ScCd3AlO6 (R3m)

This crystal was built from ScZn3AlO6 (R3m; itself a constructed crystal) by replacing Zn by Cd.

Quantum ESPRESSO relaxed the cell in PBEsol, with GBRV 1.5 ultrasoft PBEsol pseudopotentials, cutoffs of 45 Ry for the orbitals and 360 Ry for the density, and Gaussian smearing of 0.1 eV. That geometry also served for the hybrid HSE06 (VASP) and r2SCAN-L (VASP). A copy was also relaxed with the machine-learned potential MACE-MPA-0.

Computing times, on virtual CPUs of a shared AMD EPYC server
Method | k-points | One run
PBEsol (Quantum ESPRESSO) | 11×11×11 | 4 min on 16 CPUs
r2SCAN-L (VASP) | 11×11×11 | not given
r2SCAN (VASP) | 11×11×11 | not given
HSE06 (VASP) | 5×5×5 | not given
MACE-MPA-0 | n/a | under 1 s on 1 CPU
One run is the wall time to compute the 11-atom cell from scratch, at fixed geometry with those k-points, plus any analysis of its bands, orbitals and charges, which differs between methods. Semilocal runs correct the energies, forces and stresses of HSE06 (VASP) for a coarse k-mesh, and a single run's time leaves them out.

r2SCAN-L is an orbital-free form of r2SCAN, which takes the density's Laplacian in place of the kinetic energy density. r2SCAN-L typically makes a semiconductor's gap 0.8 eV too narrow. The HSE06 k-mesh is coarse, which can put its gap about 0.1 eV off.

Property | Method and value
Band gap (eV) | PBEsol gives 0.60, HSE06 gives 2.00, r2SCAN-L gives 0.78
Formation energy (eV/atom) | PBEsol gives −1.997, MACE-MPA-0 gives −2.105
Volume per atom (Å³) | PBEsol gives 13.27, MACE-MPA-0 gives 13.77
Bulk modulus (GPa) | MACE-MPA-0 gives 125

In PBEsol the gap is indirect; the valence edge is mainly O p; the conduction edge is mainly Cd s and O s.

At 0 K, MACE-MPA-0 finds no imaginary vibration in a supercell of 44 atoms.

The crystal is trigonal, R3m (No. 160, hexagonal axes), with a = 3.354 Å, c = 44.954 Å. Its sites are O 3a (0, 0, 0.9393), 3a (0, 0, 0.8288), 3a (0, 0, 0.6472), 3a (0, 0, 0.5644), 3a (0, 0, 0.4260), 3a (0, 0, 0.0495); Al 3a (0, 0, 0.6056); Sc 3a (0, 0, 0.7375); Cd 3a (0, 0, 0.0007), 3a (0, 0, 0.8771), 3a (0, 0, 0.4743). Sc has 6 O at 2.16 to 2.17 Å; Al has 5 O at 1.85 to 1.94 Å; Cd has 4 O at 2.14 to 2.20 Å.